Relaxed structures from a DFT study of Si on Al's site next to a vacancy of N in AlN (P63mc)

They can include metastable forms and reference structures, such as a clean host or a free molecule. Learned potentials proposed many of the starting structures, and made any amorphous part.

A periodic cell (Al149N149Si, charge +1, net moment 1 μB), relaxed in DD-r2SCAN (23.6% exact exchange):
299
Lattice="15.468 0 0 -7.734 13.3956 0 0 0 14.8518" pbc="T T T"
Al 0.017 1.797 0.004
Al 9.279 1.764 0.012
Al 12.413 1.799 0.02
Al -1.547 4.463 0.001
Al 7.736 4.458 -0.001
Al 10.825 4.46 0.004
Al -3.103 7.137 -0.001
Al -0.011 7.126 0
Al 9.275 7.142 0
Al 6.181 7.151 -0.001
Al -4.652 9.82 -0.001
Al 4.619 9.834 0.012
Al 7.727 9.826 0.004
Al -6.19 12.505 0.001
Al -3.116 12.503 0
Al 6.216 12.531 0.02
Si 3.148 12.536 0.055
N 1.547 9.853 1.847
N 0.025 12.489 1.847
N 3.146 12.534 1.84
N 0.009 1.792 1.894
N 3.1 1.788 1.889
N 6.198 1.779 1.883
N 9.293 1.779 1.891
N 12.39 1.796 1.9
N -1.543 4.469 1.892
N 1.551 4.471 1.889
N 4.644 4.468 1.887
N 7.737 4.463 1.888
N 10.829 4.463 1.893
N -3.096 7.143 1.889
N 0.002 7.149 1.889
N 6.186 7.15 1.888
N 9.278 7.144 1.891
N 3.092 7.159 1.883
N -4.644 9.824 1.889
N -1.551 9.822 1.881
N 4.64 9.839 1.891
N 7.732 9.828 1.893
N -6.183 12.506 1.891
N -3.089 12.503 1.889
N 6.203 12.513 1.9
Al 1.555 0.896 2.479
Al 4.644 0.893 2.474
Al 7.74 0.887 2.465
Al 10.847 0.93 2.493
Al 13.938 0.904 2.492
Al 0.006 3.579 2.479
Al 3.097 3.575 2.474
Al 6.189 3.57 2.471
Al 9.281 3.575 2.478
Al 12.381 3.586 2.485
Al -1.547 6.256 2.476
Al 1.548 6.256 2.474
Al 4.639 6.255 2.471
Al 7.732 6.251 2.474
Al 10.825 6.252 2.477
Al -3.098 8.929 2.473
Al -0.003 8.937 2.461
Al 3.091 8.94 2.465
Al 6.189 8.931 2.478
Al 9.279 8.929 2.477
Al -4.637 11.609 2.476
Al -1.543 11.605 2.461
Al 1.56 11.618 2.456
Al 4.681 11.61 2.493
Al 7.748 11.61 2.485
N 1.564 11.62 4.341
N 1.55 0.895 4.369
N 4.644 0.894 4.363
N 7.739 0.888 4.355
N 10.834 0.892 4.368
N 13.925 0.896 4.377
N 0.002 3.575 4.369
N 3.095 3.574 4.364
N 6.189 3.57 4.362
N 9.282 3.569 4.367
N 12.376 3.574 4.372
N -1.546 6.254 4.366
N 1.549 6.255 4.363
N 4.639 6.255 4.362
N 7.732 6.251 4.365
N 10.826 6.251 4.367
N -3.093 8.932 4.363
N 0.007 8.939 4.352
N 3.091 8.939 4.354
N 6.184 8.934 4.367
N 9.279 8.931 4.367
N -4.638 11.61 4.366
N -1.537 11.613 4.352
N 4.641 11.617 4.368
N 7.735 11.612 4.372
Al 6.19 1.785 4.947
Al 4.642 4.467 4.948
Al 0.002 7.149 4.945
Al 3.093 7.149 4.947
Al -1.546 9.825 4.942
Al 1.549 9.83 4.946
Al -3.09 12.503 4.945
Al 0.006 12.503 4.946
Al 0.007 1.791 4.958
Al 3.097 1.788 4.951
Al 9.28 1.786 4.954
Al 12.381 1.791 4.963
Al -1.544 4.469 4.955
Al 1.55 4.469 4.951
Al 7.733 4.465 4.951
Al 10.827 4.467 4.955
Al -3.095 7.145 4.95
Al 6.186 7.145 4.951
Al 9.279 7.144 4.951
Al -4.641 9.823 4.95
Al 4.639 9.825 4.954
Al 7.734 9.824 4.955
Al -6.183 12.505 4.955
Al 3.1 12.507 4.966
Al 6.194 12.507 4.963
N -0.001 1.787 6.847
N 3.094 1.787 6.841
N 6.19 1.784 6.839
N 9.282 1.783 6.845
N -1.548 4.465 6.845
N 1.547 4.467 6.841
N 4.641 4.466 6.84
N 7.734 4.464 6.842
N 10.826 4.463 6.846
N -3.096 7.143 6.84
N -0.001 7.147 6.837
N 3.093 7.149 6.839
N 6.185 7.146 6.842
N 9.278 7.144 6.842
N -4.643 9.823 6.84
N -1.548 9.824 6.834
N 1.546 9.828 6.838
N 4.637 9.827 6.845
N 7.73 9.824 6.846
N -6.189 12.503 6.845
N -3.093 12.502 6.837
N 0.002 12.501 6.838
N 12.372 1.784 6.852
N 3.091 12.502 6.851
N 6.183 12.503 6.852
Al 1.548 0.894 7.428
Al 4.64 0.893 7.422
Al 7.733 0.893 7.427
Al 10.826 0.893 7.437
Al 13.922 0.894 7.435
Al 0.001 3.574 7.428
Al 3.094 3.573 7.424
Al 6.186 3.572 7.425
Al 9.279 3.571 7.429
Al 12.373 3.573 7.431
Al -1.549 6.252 7.423
Al 1.546 6.253 7.422
Al 4.639 6.252 7.425
Al 7.732 6.251 7.426
Al 10.825 6.251 7.426
Al -3.097 8.929 7.421
Al -0.004 8.93 7.42
Al 3.092 8.931 7.427
Al 6.185 8.931 7.429
Al 9.278 8.929 7.426
Al -4.642 11.609 7.423
Al -1.55 11.608 7.42
Al 1.544 11.609 7.43
Al 4.639 11.61 7.437
Al 7.733 11.61 7.431
N 1.545 0.893 9.319
N 4.639 0.892 9.315
N 7.733 0.891 9.322
N 10.823 0.884 9.334
N 13.918 0.892 9.328
N -0.002 3.572 9.319
N 3.093 3.573 9.316
N 6.185 3.571 9.318
N 9.278 3.566 9.323
N 12.37 3.566 9.324
N -1.552 6.248 9.315
N 7.729 6.25 9.319
N 10.822 6.248 9.318
N 1.544 6.252 9.315
N 4.637 6.252 9.318
N -3.1 8.928 9.313
N -0.006 8.928 9.313
N 3.09 8.932 9.322
N 6.18 8.932 9.323
N 9.274 8.929 9.318
N -4.646 11.608 9.315
N -1.553 11.607 9.313
N 1.537 11.605 9.325
N 4.63 11.612 9.334
N 7.726 11.61 9.324
Al 0 1.787 9.902
Al 3.092 1.787 9.899
Al 6.182 1.786 9.899
Al 9.278 1.784 9.907
Al 12.371 1.783 9.909
Al -1.549 4.463 9.9
Al 1.546 4.465 9.899
Al 4.639 4.465 9.9
Al 7.731 4.464 9.902
Al 10.824 4.464 9.903
Al -3.099 7.141 9.898
Al -0.006 7.139 9.896
Al 3.09 7.142 9.899
Al 6.184 7.144 9.902
Al 9.277 7.143 9.901
Al -4.646 9.822 9.898
Al -1.556 9.819 9.894
Al 1.538 9.815 9.891
Al 4.637 9.824 9.907
Al 7.73 9.823 9.903
Al -6.191 12.503 9.9
Al -3.102 12.502 9.896
Al -0.013 12.5 9.891
Al 3.078 12.495 9.909
Al 6.182 12.503 9.909
N -0.002 1.786 11.795
N 3.092 1.786 11.791
N 6.187 1.783 11.793
N 9.286 1.774 11.809
N 12.363 1.772 11.809
N -1.552 4.457 11.793
N 1.546 4.465 11.791
N 4.64 4.466 11.793
N 7.734 4.461 11.796
N 10.824 4.459 11.795
N -3.101 7.138 11.79
N -0.008 7.136 11.787
N 3.09 7.147 11.793
N 6.182 7.148 11.796
N 9.275 7.142 11.793
N -4.65 9.822 11.79
N -1.559 9.817 11.786
N 1.533 9.808 11.793
N 4.632 9.835 11.809
N 7.726 9.825 11.795
N -6.198 12.503 11.793
N -3.106 12.501 11.787
N -0.021 12.5 11.794
N 3.052 12.48 11.827
N 6.168 12.501 11.809
Al 1.547 0.894 12.375
Al 4.635 0.89 12.372
Al 7.728 0.89 12.368
Al 10.824 0.875 12.378
Al 13.925 0.896 12.381
Al 0 3.573 12.375
Al 3.093 3.572 12.374
Al 6.185 3.57 12.375
Al 9.28 3.568 12.378
Al 12.37 3.569 12.376
Al -1.555 6.244 12.373
Al 1.541 6.249 12.372
Al 7.73 6.25 12.375
Al 10.821 6.247 12.375
Al 4.637 6.251 12.375
Al -3.108 8.923 12.372
Al -0.024 8.915 12.371
Al 3.088 8.928 12.368
Al 6.182 8.933 12.378
Al 9.273 8.928 12.375
Al -4.652 11.607 12.373
Al -1.573 11.598 12.371
Al 1.492 11.579 12.36
Al 4.622 11.617 12.378
Al 7.728 11.609 12.376
N 7.757 0.848 14.259
N 10.866 0.822 14.313
N 1.551 0.894 14.268
N 4.642 0.89 14.264
N 13.935 0.902 14.274
N 9.287 3.543 14.271
N 0.002 3.577 14.268
N 3.096 3.574 14.265
N 6.192 3.56 14.267
N 12.37 3.562 14.269
N -1.558 6.241 14.265
N 7.727 6.248 14.268
N 10.818 6.242 14.267
N 1.544 6.256 14.264
N 4.632 6.263 14.267
N -3.112 8.921 14.263
N -0.034 8.901 14.259
N 9.267 8.928 14.267
N 3.065 8.974 14.259
N 6.164 8.952 14.271
N -4.655 11.606 14.265
N -1.589 11.597 14.259
N 7.722 11.612 14.269
N 4.596 11.68 14.314
Al 6.192 1.77 14.846
Al 4.642 4.467 14.849
Al 3.081 7.157 14.846
Al -1.57 9.811 14.844
Al 1.487 9.836 14.808
Al -0.018 12.446 14.809
Al 3.098 1.789 14.85
Al 1.551 4.469 14.85

A periodic cell (Al149N149Si), relaxed in DD-r2SCAN (23.6% exact exchange):
299
Lattice="15.468 0 0 -7.734 13.3956 0 0 0 14.8518" pbc="T T T"
Al 3.093 1.784 0
Al -1.554 4.455 -0.001
Al 1.545 4.466 0
Al 4.641 4.466 0
Al 7.74 4.455 -0.001
Al 10.827 4.455 0.001
Al -3.094 7.144 0.002
Al 9.28 7.144 0.002
Al 0.005 7.155 -0.001
Al 6.181 7.155 -0.001
Al -4.641 9.824 0.002
Al -1.538 9.829 0.001
Al 7.724 9.829 0.001
Al -6.2 12.502 -0.001
Al -3.083 12.502 -0.001
N 9.32 1.73 1.891
N 12.334 1.73 1.891
N -0.016 1.777 1.891
N 3.093 1.783 1.891
N 6.202 1.777 1.891
N -1.558 4.452 1.889
N 1.544 4.467 1.891
N 4.642 4.467 1.891
N 7.744 4.452 1.889
N 10.827 4.454 1.89
N -3.094 7.144 1.89
N 9.28 7.144 1.89
N 0.006 7.16 1.889
N 3.093 7.162 1.891
N 6.18 7.16 1.889
N -4.641 9.824 1.89
N -1.538 9.829 1.89
N 7.724 9.829 1.89
N 1.575 9.886 1.89
N 4.611 9.886 1.891
N -6.205 12.5 1.889
N -3.077 12.5 1.889
N 0.068 12.497 1.89
N 6.118 12.497 1.891
Al 1.54 0.892 2.473
Al 4.646 0.892 2.473
Al 7.752 0.883 2.484
Al 13.902 0.883 2.485
Al 9.293 3.543 2.474
Al 12.36 3.543 2.474
Al -0.005 3.568 2.473
Al 3.093 3.572 2.474
Al 6.191 3.568 2.473
Al 10.827 6.246 2.474
Al -1.546 6.251 2.47
Al 1.548 6.257 2.473
Al 4.638 6.257 2.473
Al 7.732 6.251 2.47
Al -3.089 8.933 2.474
Al 9.275 8.933 2.474
Al 0.018 8.957 2.474
Al 3.093 8.952 2.484
Al 6.168 8.957 2.474
Al -4.641 11.611 2.47
Al -1.515 11.613 2.474
Al 7.701 11.613 2.474
Al 10.827 0.773 2.56
Al 1.652 11.671 2.558
Al 4.535 11.67 2.559
N 1.546 0.894 4.364
N 4.639 0.894 4.364
N 7.734 0.893 4.374
N 10.827 0.944 4.448
N 13.92 0.893 4.374
N 0 3.572 4.364
N 3.093 3.572 4.364
N 6.186 3.572 4.364
N 9.276 3.574 4.363
N 12.378 3.574 4.363
N 10.827 6.25 4.364
N -1.547 6.251 4.361
N 1.547 6.251 4.364
N 4.639 6.251 4.364
N 7.733 6.251 4.361
N -3.093 8.931 4.364
N 0 8.926 4.363
N 3.093 8.931 4.374
N 6.186 8.926 4.363
N 9.279 8.931 4.364
N -4.641 11.61 4.361
N -1.551 11.613 4.363
N 1.503 11.585 4.446
N 4.684 11.584 4.447
N 7.737 11.613 4.363
Al 3.093 1.786 4.949
Al -1.546 4.467 4.947
Al 1.546 4.465 4.949
Al 4.639 4.465 4.949
Al 7.732 4.467 4.947
Al 10.827 4.462 4.947
Al -3.094 7.144 4.947
Al -0.002 7.143 4.946
Al 6.188 7.142 4.946
Al 9.28 7.144 4.947
Al -4.641 9.824 4.947
Al -1.545 9.825 4.947
Al 7.731 9.825 4.947
Al -6.185 12.503 4.946
Al -3.097 12.503 4.946
Al 3.093 12.503 4.892
Al 0.001 1.787 4.951
Al 6.185 1.787 4.95
Al 9.271 1.8 4.977
Al 12.383 1.8 4.977
Al 3.093 7.143 4.95
Al 1.539 9.81 4.976
Al 4.647 9.809 4.977
Al -0.016 12.503 4.976
Al 6.203 12.503 4.977
N 0.006 1.79 6.841
N 3.093 1.787 6.841
N 6.18 1.79 6.841
N -1.546 4.468 6.839
N 1.547 4.465 6.841
N 4.639 4.465 6.841
N 7.732 4.468 6.839
N 10.827 4.467 6.84
N -3.094 7.144 6.84
N -0.002 7.142 6.839
N 3.093 7.137 6.841
N 6.188 7.141 6.839
N 9.28 7.144 6.84
N -4.641 9.824 6.84
N -1.548 9.823 6.839
N 7.734 9.823 6.84
N -6.184 12.503 6.839
N -3.098 12.503 6.839
N 3.093 12.503 6.829
N 9.266 1.796 6.86
N 12.387 1.796 6.86
N 1.544 9.807 6.86
N 4.641 9.807 6.86
N -0.016 12.51 6.86
N 6.202 12.51 6.86
Al 1.548 0.893 7.425
Al 4.638 0.893 7.425
Al 7.724 0.898 7.431
Al 10.827 0.893 7.399
Al 13.93 0.898 7.431
Al 0 3.574 7.425
Al 3.093 3.572 7.425
Al 6.186 3.574 7.425
Al 9.278 3.58 7.429
Al 12.376 3.58 7.429
Al 1.545 6.25 7.425
Al 4.641 6.25 7.425
Al -1.548 6.252 7.426
Al 7.733 6.251 7.426
Al 10.827 6.252 7.424
Al -3.095 8.93 7.424
Al -0.006 8.925 7.429
Al 3.093 8.92 7.431
Al 6.192 8.925 7.429
Al 9.281 8.93 7.424
Al -4.641 11.61 7.426
Al -1.555 11.608 7.429
Al 1.546 11.61 7.399
Al 4.64 11.61 7.399
Al 7.741 11.608 7.429
N 1.548 0.892 9.318
N 4.638 0.892 9.318
N 7.726 0.897 9.316
N 10.827 0.902 9.297
N 13.928 0.897 9.316
N -0.001 3.574 9.318
N 3.093 3.572 9.318
N 6.187 3.574 9.318
N 9.28 3.581 9.318
N 12.374 3.581 9.318
N -1.548 6.252 9.319
N 1.545 6.251 9.318
N 4.641 6.251 9.318
N 7.734 6.252 9.319
N 10.827 6.253 9.318
N -3.096 8.93 9.317
N -0.008 8.926 9.318
N 3.093 8.922 9.316
N 6.194 8.926 9.318
N 9.282 8.93 9.317
N -4.641 11.609 9.319
N -1.556 11.606 9.318
N 1.539 11.605 9.297
N 4.647 11.605 9.297
N 7.741 11.606 9.318
Al 3.093 12.503 9.842
Al 0.002 1.788 9.902
Al 3.093 1.786 9.902
Al 6.183 1.788 9.902
Al 9.277 1.79 9.879
Al 12.376 1.79 9.879
Al -1.547 4.467 9.904
Al 1.546 4.465 9.902
Al 4.64 4.465 9.902
Al 7.733 4.467 9.904
Al 10.827 4.468 9.903
Al -3.095 7.145 9.902
Al -0.002 7.143 9.904
Al 3.093 7.141 9.902
Al 6.188 7.143 9.904
Al 9.28 7.145 9.902
Al -4.641 9.823 9.902
Al -1.55 9.822 9.903
Al 1.544 9.819 9.879
Al 4.642 9.819 9.879
Al 7.736 9.822 9.903
Al -6.186 12.502 9.904
Al -3.096 12.502 9.904
Al -0.005 12.503 9.879
Al 6.191 12.503 9.879
N 3.093 12.503 11.718
N 0.001 1.787 11.793
N 3.093 1.786 11.794
N 6.185 1.787 11.793
N 9.277 1.787 11.77
N 12.377 1.787 11.77
N -1.549 4.465 11.798
N 1.546 4.465 11.794
N 4.64 4.466 11.794
N 7.735 4.465 11.798
N 10.827 4.464 11.796
N -3.094 7.144 11.795
N -0.001 7.146 11.798
N 3.093 7.143 11.793
N 6.187 7.146 11.798
N 9.28 7.144 11.795
N -4.641 9.823 11.795
N -1.546 9.824 11.795
N 1.547 9.82 11.77
N 4.638 9.82 11.77
N 7.732 9.824 11.795
N -6.189 12.502 11.798
N -3.093 12.502 11.798
N -0.003 12.505 11.77
N 6.189 12.505 11.77
Al 10.827 0.881 12.299
Al 1.556 11.615 12.298
Al 4.63 11.615 12.299
Al 1.546 0.893 12.378
Al 4.64 0.893 12.378
Al 7.735 0.892 12.362
Al 13.919 0.892 12.362
Al -0.001 3.572 12.378
Al 3.093 3.572 12.378
Al 6.186 3.572 12.378
Al 9.282 3.564 12.374
Al 12.372 3.564 12.374
Al 10.827 6.25 12.378
Al -1.548 6.251 12.38
Al 1.547 6.252 12.378
Al 4.639 6.252 12.378
Al 7.733 6.251 12.38
Al -3.093 8.931 12.378
Al 0.005 8.936 12.373
Al 3.093 8.932 12.362
Al 6.18 8.936 12.374
Al 9.279 8.931 12.378
Al -4.641 11.61 12.38
Al -1.54 11.612 12.373
Al 7.725 11.612 12.374
N 10.827 0.814 14.187
N 1.613 11.648 14.185
N 4.572 11.649 14.187
N 1.543 0.893 14.269
N 4.643 0.893 14.269
N 7.741 0.888 14.257
N 13.912 0.888 14.257
N 9.289 3.544 14.27
N 12.365 3.544 14.27
N -0.003 3.569 14.269
N 3.093 3.572 14.269
N 6.189 3.569 14.269
N 10.827 6.245 14.27
N -1.546 6.25 14.273
N 1.548 6.255 14.269
N 4.638 6.255 14.269
N 7.731 6.25 14.273
N -3.089 8.934 14.27
N 3.093 8.94 14.257
N 9.275 8.934 14.27
N 0.02 8.952 14.27
N 6.166 8.952 14.27
N -4.641 11.612 14.273
N -1.519 11.616 14.27
N 7.704 11.616 14.27
Al 9.296 1.749 14.849
Al 12.358 1.749 14.849
Al 3.093 7.154 14.85
Al 1.57 9.856 14.849
Al 4.615 9.856 14.849
Al 0.039 12.508 14.849
Si 3.092 12.502 14.823
Al 6.146 12.508 14.849
Al -0.009 1.781 14.85
Al 6.195 1.781 14.85

A periodic cell (Al149N149Si, charge -1, net moment 1 μB), relaxed in DD-r2SCAN (23.6% exact exchange):
299
Lattice="15.468 0 0 -7.734 13.3956 0 0 0 14.8518" pbc="T T T"
Al 9.312 1.739 0.012
Al -0.007 1.779 0.003
Al 3.098 1.781 0.003
Al 6.206 1.775 0.006
Al 12.369 1.754 0.015
Al -1.552 4.456 0.001
Al 1.547 4.465 0.003
Al 4.647 4.463 0.003
Al 7.747 4.45 0.003
Al 10.832 4.454 0.004
Al -3.093 7.144 0.003
Al 9.281 7.144 0.002
Al 0.005 7.153 0.001
Al 3.096 7.154 0.003
Al 6.185 7.153 0.001
Al -4.64 9.823 0.002
Al -1.535 9.824 0.004
Al 1.572 9.844 0.015
Al 4.625 9.847 0.001
Al -6.196 12.5 0.001
Al -3.074 12.498 0.003
Al 0.056 12.499 0.012
Si 3.173 12.456 0.038
Al 6.159 12.504 0.001
N 9.337 1.735 1.898
N -0.01 1.779 1.892
N 3.1 1.78 1.892
N 6.215 1.77 1.897
N 12.378 1.825 1.889
N -1.546 4.472 1.889
N 1.549 4.464 1.892
N 4.648 4.462 1.892
N 7.749 4.452 1.892
N 10.827 4.47 1.893
N -3.098 7.146 1.893
N -0.006 7.139 1.889
N 9.278 7.148 1.89
N 3.094 7.156 1.892
N 6.185 7.157 1.889
N -4.645 9.824 1.89
N -1.552 9.821 1.893
N 1.515 9.801 1.889
N 7.726 9.828 1.884
N 4.621 9.869 1.873
N -6.2 12.498 1.889
N -3.075 12.496 1.892
N 0.072 12.479 1.898
N 6.137 12.496 1.873
Al 4.365 11.768 2.442
Al 1.539 0.89 2.471
Al 4.654 0.888 2.475
Al 7.78 0.866 2.489
Al 13.883 0.876 2.474
Al 9.302 3.54 2.476
Al -0.005 3.567 2.473
Al 3.097 3.57 2.474
Al 6.199 3.562 2.475
Al 12.375 3.58 2.482
Al -1.549 6.252 2.475
Al 1.548 6.258 2.473
Al 4.639 6.259 2.471
Al 7.731 6.251 2.47
Al 10.822 6.253 2.477
Al -3.098 8.934 2.477
Al -0.007 8.926 2.482
Al 9.268 8.937 2.472
Al 3.089 8.972 2.474
Al 6.156 8.97 2.466
Al -4.642 11.612 2.47
Al -1.509 11.607 2.476
Al 7.684 11.616 2.466
Al 10.899 0.787 2.561
Al 1.674 11.6 2.561
N 1.547 0.895 4.363
N 4.64 0.893 4.366
N 7.734 0.893 4.38
N 13.918 0.902 4.371
N 0 3.575 4.366
N 3.094 3.572 4.365
N 6.186 3.572 4.366
N 9.273 3.583 4.367
N 12.38 3.592 4.373
N 1.544 6.249 4.366
N 4.638 6.249 4.363
N -1.551 6.253 4.367
N 7.73 6.254 4.362
N 10.823 6.256 4.368
N -3.1 8.932 4.368
N -0.015 8.915 4.373
N 3.084 8.929 4.371
N 6.181 8.93 4.359
N 9.274 8.934 4.364
N -4.645 11.611 4.362
N -1.56 11.61 4.367
N 4.658 11.599 4.405
N 7.731 11.615 4.359
N 10.823 0.972 4.468
N 1.476 11.573 4.468
Al 3.08 12.51 4.849
Al -0.004 1.786 4.943
Al 3.093 1.785 4.947
Al 1.547 4.465 4.947
Al 4.64 4.466 4.947
Al 7.731 4.471 4.947
Al 3.092 7.147 4.943
Al 9.275 7.148 4.947
Al 6.183 7.15 4.94
Al -4.647 9.826 4.947
Al 4.634 9.836 4.94
Al 7.722 9.83 4.938
Al -6.195 12.503 4.94
Al -3.101 12.502 4.947
Al 6.173 12.501 4.94
Al 6.188 1.786 4.95
Al 9.27 1.806 4.978
Al 12.382 1.809 4.975
Al -1.545 4.471 4.952
Al 10.825 4.466 4.951
Al -3.097 7.146 4.95
Al -0.004 7.139 4.952
Al -1.55 9.825 4.951
Al 1.531 9.805 4.975
Al -0.023 12.501 4.978
N 0.007 1.791 6.838
N 3.094 1.787 6.841
N 6.179 1.791 6.844
N -1.544 4.47 6.845
N 1.548 4.464 6.841
N 4.64 4.464 6.841
N 7.73 4.471 6.842
N 10.825 4.469 6.845
N -3.096 7.145 6.844
N -0.003 7.139 6.845
N 3.092 7.136 6.838
N 6.186 7.142 6.836
N 9.278 7.146 6.84
N -4.644 9.825 6.84
N -1.552 9.823 6.845
N 4.637 9.811 6.841
N 7.733 9.824 6.833
N -6.186 12.504 6.836
N -3.1 12.503 6.842
N 3.086 12.507 6.817
N 6.196 12.511 6.841
N 9.259 1.802 6.866
N 12.39 1.803 6.862
N 1.54 9.801 6.862
N -0.025 12.513 6.866
Al 1.547 0.893 7.421
Al 4.638 0.893 7.426
Al 7.724 0.899 7.435
Al 10.825 0.893 7.385
Al 13.927 0.896 7.419
Al 0.001 3.573 7.424
Al 3.094 3.572 7.424
Al 6.186 3.574 7.426
Al 9.276 3.58 7.433
Al 12.375 3.58 7.431
Al 1.546 6.25 7.424
Al -1.548 6.252 7.429
Al 4.64 6.251 7.421
Al 7.731 6.254 7.424
Al 10.824 6.254 7.425
Al -3.098 8.931 7.425
Al -0.007 8.925 7.431
Al 3.094 8.923 7.419
Al 6.185 8.93 7.413
Al 9.276 8.933 7.42
Al -4.645 11.611 7.424
Al -1.556 11.609 7.433
Al 1.546 11.611 7.385
Al 4.631 11.615 7.378
Al 7.732 11.611 7.413
N 1.549 0.893 9.315
N 4.64 0.892 9.32
N 7.729 0.896 9.323
N 10.828 0.901 9.289
N 13.928 0.898 9.309
N 0.001 3.574 9.318
N 3.095 3.571 9.318
N 6.188 3.572 9.32
N 9.28 3.579 9.323
N 12.375 3.581 9.321
N 1.546 6.249 9.318
N 4.642 6.249 9.315
N -1.548 6.252 9.321
N 7.734 6.25 9.318
N 10.827 6.253 9.318
N -3.096 8.93 9.318
N -0.007 8.925 9.321
N 3.093 8.921 9.309
N 6.194 8.924 9.305
N 9.282 8.929 9.314
N -4.64 11.609 9.318
N -1.554 11.606 9.323
N 1.54 11.605 9.289
N 4.647 11.606 9.284
N 7.742 11.606 9.305
Al 3.093 12.503 9.837
Al 0.002 1.786 9.898
Al 3.094 1.785 9.902
Al 6.187 1.786 9.906
Al 9.284 1.785 9.885
Al 12.374 1.785 9.879
Al -1.546 4.465 9.904
Al 1.548 4.464 9.902
Al 4.642 4.465 9.902
Al 7.735 4.465 9.906
Al 10.828 4.467 9.904
Al -3.095 7.145 9.903
Al 0 7.143 9.904
Al 3.094 7.142 9.898
Al 6.188 7.144 9.899
Al 9.28 7.145 9.901
Al -4.642 9.824 9.901
Al -1.549 9.822 9.904
Al 1.547 9.824 9.879
Al 4.642 9.819 9.867
Al 7.734 9.823 9.893
Al -6.187 12.502 9.899
Al -3.094 12.501 9.906
Al 0.002 12.5 9.885
Al 6.191 12.503 9.867
N 3.099 12.499 11.716
N 0.004 1.786 11.789
N 3.097 1.784 11.795
N 6.192 1.783 11.797
N 9.287 1.78 11.779
N 12.376 1.782 11.773
N -1.546 4.463 11.795
N 1.549 4.464 11.794
N 4.644 4.463 11.795
N 7.739 4.461 11.799
N 10.829 4.463 11.795
N -3.093 7.144 11.794
N 0.002 7.144 11.795
N 3.095 7.14 11.789
N 6.19 7.142 11.791
N 9.281 7.143 11.793
N -4.639 9.823 11.793
N -1.545 9.823 11.795
N 1.551 9.824 11.773
N 4.642 9.813 11.755
N 7.735 9.823 11.784
N -6.184 12.501 11.791
N -3.087 12.5 11.799
N 0.008 12.5 11.779
N 6.197 12.506 11.755
Al 10.834 0.867 12.329
Al 1.572 11.616 12.329
Al 4.641 11.609 12.286
Al 1.548 0.892 12.378
Al 4.645 0.891 12.382
Al 7.744 0.887 12.372
Al 13.921 0.889 12.362
Al 0.001 3.569 12.379
Al 3.096 3.57 12.38
Al 6.191 3.568 12.382
Al 9.288 3.559 12.378
Al 12.374 3.561 12.373
Al 7.735 6.249 12.38
Al 10.828 6.248 12.379
Al -1.546 6.25 12.379
Al 1.55 6.251 12.379
Al 4.642 6.251 12.378
Al -3.091 8.931 12.379
Al 0.009 8.936 12.373
Al 3.097 8.932 12.362
Al 6.183 8.933 12.367
Al 9.279 8.931 12.376
Al -4.638 11.609 12.38
Al -1.532 11.61 12.378
Al 7.729 11.611 12.367
N 10.839 0.789 14.224
N 4.612 11.626 14.155
N 1.643 11.651 14.224
N 1.548 0.892 14.268
N 4.65 0.891 14.272
N 7.751 0.883 14.265
N 13.919 0.889 14.251
N 9.296 3.538 14.273
N 12.368 3.549 14.262
N 0 3.569 14.269
N 3.097 3.57 14.27
N 6.194 3.564 14.272
N 7.735 6.245 14.271
N 10.828 6.246 14.27
N -1.546 6.251 14.268
N 1.55 6.252 14.269
N 4.642 6.25 14.268
N -3.089 8.933 14.27
N 0.017 8.947 14.262
N 3.096 8.934 14.251
N 6.177 8.941 14.257
N 9.278 8.932 14.266
N -4.634 11.611 14.271
N -1.51 11.613 14.273
N 7.719 11.613 14.257
Al 7.725 9.828 14.849
